Relaxed crystal structures

Cu3Si (I4/mmm), relaxed in r2SCAN:
{"group": "I4/mmm", "cell": {"a": 3.594, "c": 7.176}, "sites": [["Si", "2a", 0, 0, 0], ["Cu", "2b", 0, 0, 0.5], ["Cu", "4d", 0, 0.5, 0.25]]}

IrCu3 (P4/nmm), relaxed in r2SCAN:
{"group": "P4/nmm", "origin": 2, "cell": {"a": 2.696, "c": 13.484}, "sites": [["Cu", "2c", 0.25, 0.25, 0.0596], ["Cu", "2c", 0.25, 0.25, 0.296], ["Cu", "2c", 0.25, 0.25, 0.8226], ["Ir", "2c", 0.25, 0.25, 0.5676]]}

IrCu3 (I4/mmm), relaxed in r2SCAN:
{"group": "I4/mmm", "cell": {"a": 3.684, "c": 7.238}, "sites": [["Ir", "2a", 0, 0, 0], ["Cu", "2b", 0, 0, 0.5], ["Cu", "4d", 0, 0.5, 0.25]]}

IrCu3 (Pmmn), relaxed in r2SCAN:
{"group": "Pmmn", "origin": 2, "cell": {"a": 2.639, "b": 3.664, "c": 10.257}, "sites": [["Cu", "2a", 0.25, 0.25, 0.0586], ["Cu", "2a", 0.25, 0.25, 0.3001], ["Cu", "2a", 0.25, 0.25, 0.8176], ["Ir", "2a", 0.25, 0.25, 0.5626]]}

IrCu3 (P2/c), relaxed in r2SCAN:
{"group": "P2/c", "cell": {"a": 4.511, "b": 5.161, "c": 4.515, "beta": 110.15}, "sites": [["Ir", "2e", 0, 0.1136, 0.25], ["Cu", "2e", 0, 0.6125, 0.25], ["Cu", "2f", 0.5, 0.3706, 0.25], ["Cu", "2f", 0.5, 0.8626, 0.25]]}

IrCu3 (I4132), relaxed in r2SCAN:
{"group": "I4_132", "cell": {"a": 7.326}, "sites": [["Ir", "8a", 0.125, 0.125, 0.125], ["Cu", "24h", 0.125, 0.3795, 0.8705]]}

IrCu3 (P63/mcm), relaxed in r2SCAN:
{"group": "P6_3/mcm", "cell": {"a": 8.931, "c": 4.295}, "sites": [["Ir", "6g", 0.1757, 0, 0.25], ["Cu", "6g", 0.6588, 0, 0.25], ["Cu", "12j", 0.1696, 0.5053, 0.25]]}

PtCu3 (I4132), relaxed in r2SCAN:
{"group": "I4_132", "cell": {"a": 7.393}, "sites": [["Pt", "8a", 0.125, 0.125, 0.125], ["Cu", "24h", 0.125, 0.3802, 0.8698]]}
